Relaxed structures: Pa-3 CoS2(100) on Pmmn CuTe(001)

3 cells of CoS2(100) on 7 of CuTe(001), with [011] along [2-10]; the film is strained by +1.4% and −3.4% in the plane and +1.1% along its normal. The learned potential PET-MAD placed the film on the substrate, for up to three pairs of terminations. DFT then relaxed up to 6 Å on each side of the interface, with the rest of the substrate held and the rest of the film rigid, and the same atoms of each slab alone.

The strained slab of Pa-3 CoS2(100) alone (30 Co and 60 S atoms), relaxed in r2SCAN+rVV10:
90
Lattice="-6.3897 3.9844 0 -3.1949 -11.9533 0 0 0 25.6" pbc="T T F"
S -6.326 -8.149 6.562
S -8.291 -5.85 6.556
S -2.967 -4.522 6.555
S -7.393 -2.837 6.56
S -2.067 -1.51 6.56
S -4.03 0.789 6.556
Co -2.867 -7.985 7.293
Co -6.153 -6.022 7.289
Co -3.932 -2.673 7.292
Co -7.218 -0.709 7.289
Co -1.891 0.618 7.289
Co -4.996 2.638 7.293
S -4.851 -9.103 7.705
S -9.243 -7.396 7.704
S -3.92 -6.066 7.704
S -5.918 -3.789 7.705
S -4.985 -0.754 7.704
S -6.981 1.523 7.705
S -6.575 -6.732 9.421
S -8.575 -4.447 9.425
S -3.25 -3.119 9.425
S -7.641 -1.42 9.42
S -2.315 -0.092 9.421
S -4.314 2.193 9.425
Co -5.563 -8.649 10.005
Co -8.768 -6.656 10.009
Co -3.443 -5.327 10.009
Co -6.628 -3.337 10.004
Co -1.303 -2.009 10.005
Co -4.507 -0.015 10.009
S -4.567 -10.559 10.613
S -3.627 -7.528 10.617
S -5.632 -5.246 10.613
S -4.692 -2.216 10.617
S -6.696 0.065 10.613
S -5.757 3.097 10.617
S -6.279 -8.197 12.19
S -8.306 -5.913 12.19
S -2.981 -4.585 12.19
S -7.344 -2.884 12.19
S -2.019 -1.556 12.19
S -4.046 0.728 12.19
Co -2.916 -7.969 12.8
Co -6.111 -5.977 12.8
Co -3.981 -2.657 12.8
Co -7.176 -0.665 12.8
Co -1.851 0.664 12.8
Co -5.046 2.656 12.8
S -4.877 -9.07 13.41
S -9.24 -7.37 13.41
S -3.915 -6.041 13.41
S -5.942 -3.758 13.41
S -4.98 -0.729 13.41
S -7.007 1.555 13.41
S -6.578 -6.706 14.971
S -8.605 -4.422 14.971
S -3.28 -3.094 14.971
S -7.643 -1.393 14.971
S -2.318 -0.065 14.971
S -4.345 2.219 14.971
Co -5.578 -8.633 15.581
Co -8.773 -6.641 15.581
Co -3.448 -5.313 15.581
Co -6.643 -3.321 15.581
Co -1.318 -1.993 15.581
Co -4.513 -0.001 15.581
S -4.578 -10.562 16.191
S -3.616 -7.533 16.191
S -5.643 -5.249 16.191
S -4.681 -2.22 16.191
S -6.708 0.064 16.191
S -5.746 3.093 16.191
S -6.279 -8.197 17.752
S -8.306 -5.913 17.752
S -2.981 -4.585 17.752
S -7.344 -2.884 17.752
S -2.019 -1.556 17.752
S -4.046 0.728 17.752
Co -2.916 -7.969 18.362
Co -6.111 -5.977 18.362
Co -3.981 -2.657 18.362
Co -7.176 -0.665 18.362
Co -1.851 0.664 18.362
Co -5.046 2.656 18.362
S -4.877 -9.07 18.972
S -9.24 -7.37 18.972
S -3.915 -6.041 18.972
S -5.942 -3.758 18.972
S -4.98 -0.729 18.972
S -7.007 1.555 18.972
